Relaxed surfaces of Cu3Pt8Ag5 (R-3m)

Miller indices refer to the conventional cell with roughly a = 2.8 Å, c = 108.9 Å. A slab's termination, or an adsorbate's site, needn't be the most stable one. Unless it was free, the lattice is the bulk crystal's, which may come from another functional.

A (0001) slab (5 Ag, 3 Cu and 8 Pt atoms), relaxed in r2SCAN+rVV10 with the first 12 atoms held:
16
Lattice="2.7537 0 0 -1.3768 2.3848 0 0 0 48.3441" pbc="T T F"
Cu 1.377 0.795 11.666
Pt 0 0 13.742
Ag 0 1.59 16.132
Pt 1.377 0.795 18.514
Ag 0 0 20.896
Pt 0 1.59 23.286
Cu 1.377 0.795 25.362
Pt 0 0 27.439
Ag 0 1.59 29.829
Pt 1.377 0.795 32.219
Cu 0 0 34.296
Pt 0 1.59 36.372
Ag 0 0 7.191
Pt 0 1.59 9.591
Ag 1.377 0.795 38.763
Pt 0 0 41.126

A (1 0 -1 16) slab (25 Ag, 15 Cu and 40 Pt atoms), relaxed in r2SCAN+rVV10:
80
Lattice="2.7537 0 0 0 38.4885 0 0 0 23.5804" pbc="T T F"
Ag 1.377 4.327 6.998
Ag 1.377 13.805 7.023
Ag 1.377 23.295 7.047
Ag 1.377 28.316 7.005
Ag 1.377 37.797 7.039
Pt 0 1.849 7.346
Pt 0 6.862 7.33
Pt 0 16.349 7.346
Pt 0 30.853 7.336
Cu 1.377 9.102 7.425
Pt 0 11.313 7.404
Cu 1.377 18.591 7.437
Pt 0 20.801 7.419
Pt 0 25.837 7.351
Cu 1.377 33.094 7.433
Pt 0 35.305 7.412
Ag 0 4.995 9.421
Ag 0 14.489 9.438
Ag 0 28.986 9.427
Ag 0 23.983 9.459
Ag 0 38.481 9.452
Pt 1.377 2.532 9.564
Pt 1.377 7.55 9.556
Cu 0 9.787 9.578
Pt 1.377 12.017 9.61
Pt 1.377 17.044 9.57
Cu 0 19.282 9.593
Pt 1.377 21.512 9.624
Pt 1.377 26.522 9.569
Pt 1.377 31.541 9.562
Cu 0 33.779 9.585
Pt 1.377 36.009 9.618
Ag 1.377 0.811 11.8
Pt 0 3.309 11.788
Ag 1.377 5.805 11.774
Pt 0 8.318 11.76
Cu 1.377 10.556 11.783
Pt 0 12.794 11.806
Ag 1.377 15.304 11.79
Pt 0 17.813 11.775
Cu 1.377 20.052 11.797
Pt 0 22.29 11.821
Ag 1.377 24.803 11.806
Pt 0 27.299 11.793
Ag 1.377 29.796 11.78
Pt 0 32.309 11.766
Cu 1.377 34.548 11.79
Pt 0 36.787 11.814
Pt 1.377 4.085 14.011
Pt 1.377 9.096 13.957
Cu 0 11.326 13.987
Pt 1.377 13.564 14.01
Pt 1.377 18.591 13.971
Cu 0 20.82 14.003
Pt 1.377 23.058 14.025
Pt 1.377 28.076 14.016
Pt 1.377 33.087 13.962
Cu 0 35.317 13.995
Pt 1.377 37.556 14.018
Ag 0 6.625 14.122
Ag 0 16.119 14.142
Ag 0 30.616 14.129
Ag 0 1.622 14.154
Ag 0 25.613 14.16
Cu 1.377 12.017 16.144
Cu 1.377 36.003 16.148
Pt 0 4.771 16.229
Pt 0 9.807 16.162
Pt 0 14.259 16.235
Pt 0 19.295 16.177
Cu 1.377 21.506 16.156
Pt 0 28.759 16.234
Pt 0 33.792 16.169
Pt 0 38.243 16.244
Pt 0 23.745 16.251
Ag 1.377 7.313 16.533
Ag 1.377 31.3 16.541
Ag 1.377 2.292 16.575
Ag 1.377 16.803 16.557
Ag 1.377 26.281 16.582

A (1 0 -1 10) slab (25 Ag, 15 Cu and 40 Pt atoms), relaxed in r2SCAN+rVV10:
80
Lattice="2.7537 0 0 0 37.1858 0 0 0 26.1118" pbc="T T F"
Ag 0 5.815 7.289
Ag 1.377 29.365 7.398
Pt 0 26.948 7.614
Pt 1.377 8.269 7.8
Cu 0 10.452 8.138
Ag 0 15.109 8.121
Pt 0 31.701 8.162
Pt 1.377 12.63 8.331
Cu 1.377 33.857 8.571
Ag 1.377 1.307 8.693
Pt 1.377 17.56 8.694
Pt 0 36.024 8.815
Cu 0 19.763 9.007
Ag 0 24.453 9.002
Pt 1.377 21.95 9.201
Pt 0 3.718 9.295
Ag 1.377 6.153 9.686
Pt 1.377 27.001 9.853
Ag 0 29.474 9.947
Pt 0 8.655 10.097
Cu 1.377 10.853 10.355
Pt 1.377 31.974 10.466
Pt 0 13.043 10.604
Ag 1.377 15.498 10.616
Cu 0 34.184 10.781
Pt 0 18.001 10.98
Pt 1.377 36.383 11.094
Ag 0 1.666 11.214
Cu 1.377 20.218 11.222
Pt 0 22.427 11.464
Ag 1.377 24.887 11.574
Pt 1.377 4.139 11.652
Ag 0 6.642 12.096
Pt 0 27.446 12.121
Pt 1.377 9.135 12.377
Ag 1.377 29.92 12.426
Cu 0 11.349 12.627
Pt 0 32.413 12.749
Pt 1.377 13.564 12.864
Ag 0 16.044 13.056
Cu 1.377 34.637 13.056
Pt 1.377 18.523 13.248
Pt 0 36.861 13.363
Cu 0 20.739 13.485
Ag 1.377 2.168 13.685
Pt 1.377 22.953 13.735
Pt 0 4.642 13.991
Ag 0 25.446 14.015
Ag 1.377 7.201 14.537
Pt 1.377 27.949 14.459
Pt 0 9.661 14.648
Cu 1.377 11.87 14.89
Ag 0 30.422 14.897
Pt 1.377 32.89 15.018
Pt 0 14.087 15.131
Cu 0 35.09 15.33
Ag 1.377 16.59 15.496
Pt 0 19.045 15.507
Pt 1.377 0.114 15.646
Cu 1.377 21.235 15.757
Pt 0 23.433 16.015
Ag 0 2.614 16.165
Pt 1.377 5.087 16.259
Ag 1.377 25.935 16.425
Pt 0 28.37 16.816
Pt 1.377 10.137 16.91
Ag 0 7.635 17.109
Cu 0 12.325 17.104
Pt 0 33.25 17.297
Pt 1.377 14.527 17.418
Ag 1.377 30.781 17.419
Cu 1.377 35.416 17.541
Pt 1.377 19.458 17.78
Pt 0 0.387 17.95
Ag 0 16.979 17.991
Cu 0 21.636 17.974
Pt 1.377 23.818 18.312
Pt 0 5.14 18.498
Ag 1.377 2.723 18.714
Ag 0 26.273 18.823

A (10-14) slab (25 Ag, 15 Cu and 40 Pt atoms), relaxed in r2SCAN+rVV10:
80
Lattice="2.7537 0 0 0 36.4651 0 0 0 27.513" pbc="T T F"
Pt 0 11.727 7.487
Ag 0 4.344 7.886
Cu 1.377 13.78 8.127
Pt 0 34.434 8.522
Pt 1.377 6.727 8.614
Ag 0 9.169 8.644
Pt 0 15.869 8.65
Ag 1.377 18.309 8.688
Ag 0 27.057 8.906
Cu 1.377 0.03 9.123
Pt 0 20.589 9.619
Pt 1.377 29.451 9.611
Pt 0 2.093 9.673
Ag 0 31.902 9.689
Pt 1.377 11.571 9.751
Cu 1.377 22.696 10.214
Ag 1.377 4.449 10.314
Cu 0 13.716 10.349
Pt 0 24.803 10.707
Pt 1.377 34.364 10.793
Pt 0 6.859 10.934
Pt 1.377 15.831 10.953
Ag 0 18.258 11.244
Ag 1.377 9.261 11.251
Ag 1.377 27.193 11.329
Cu 0 0.067 11.399
Pt 1.377 20.676 11.945
Pt 0 29.635 11.925
Pt 1.377 2.187 12.054
Pt 0 11.704 12.065
Ag 1.377 32.052 12.277
Cu 0 22.843 12.488
Cu 1.377 13.85 12.68
Ag 0 4.614 12.759
Pt 1.377 24.976 13.089
Pt 0 34.524 13.1
Pt 1.377 7.04 13.261
Pt 0 16.005 13.257
Ag 0 9.466 13.741
Cu 1.377 0.208 13.757
Ag 1.377 18.441 13.757
Ag 0 27.415 13.772
Pt 0 20.876 14.256
Pt 1.377 29.841 14.252
Pt 0 2.357 14.413
Pt 1.377 11.905 14.424
Cu 1.377 23.031 14.833
Ag 0 32.267 14.754
Cu 0 14.038 15.025
Ag 1.377 4.829 15.236
Pt 0 25.177 15.448
Pt 1.377 34.694 15.459
Pt 0 7.246 15.588
Pt 1.377 16.205 15.568
Cu 0 0.349 16.114
Ag 1.377 9.688 16.184
Ag 0 18.623 16.269
Ag 1.377 27.62 16.262
Pt 1.377 21.05 16.56
Pt 0 30.022 16.579
Pt 1.377 2.517 16.72
Pt 0 12.078 16.806
Cu 0 23.165 17.164
Ag 1.377 32.432 17.199
Cu 1.377 14.185 17.299
Ag 0 4.979 17.824
Pt 1.377 25.31 17.762
Pt 0 34.788 17.84
Pt 1.377 7.43 17.902
Pt 0 16.292 17.894
Cu 1.377 0.386 18.39
Ag 0 9.824 18.607
Ag 1.377 18.572 18.825
Pt 0 21.012 18.863
Ag 0 27.712 18.869
Pt 1.377 30.154 18.899
Pt 0 2.447 18.991
Cu 1.377 23.101 19.386
Ag 0 32.537 19.627
Pt 0 25.154 20.026
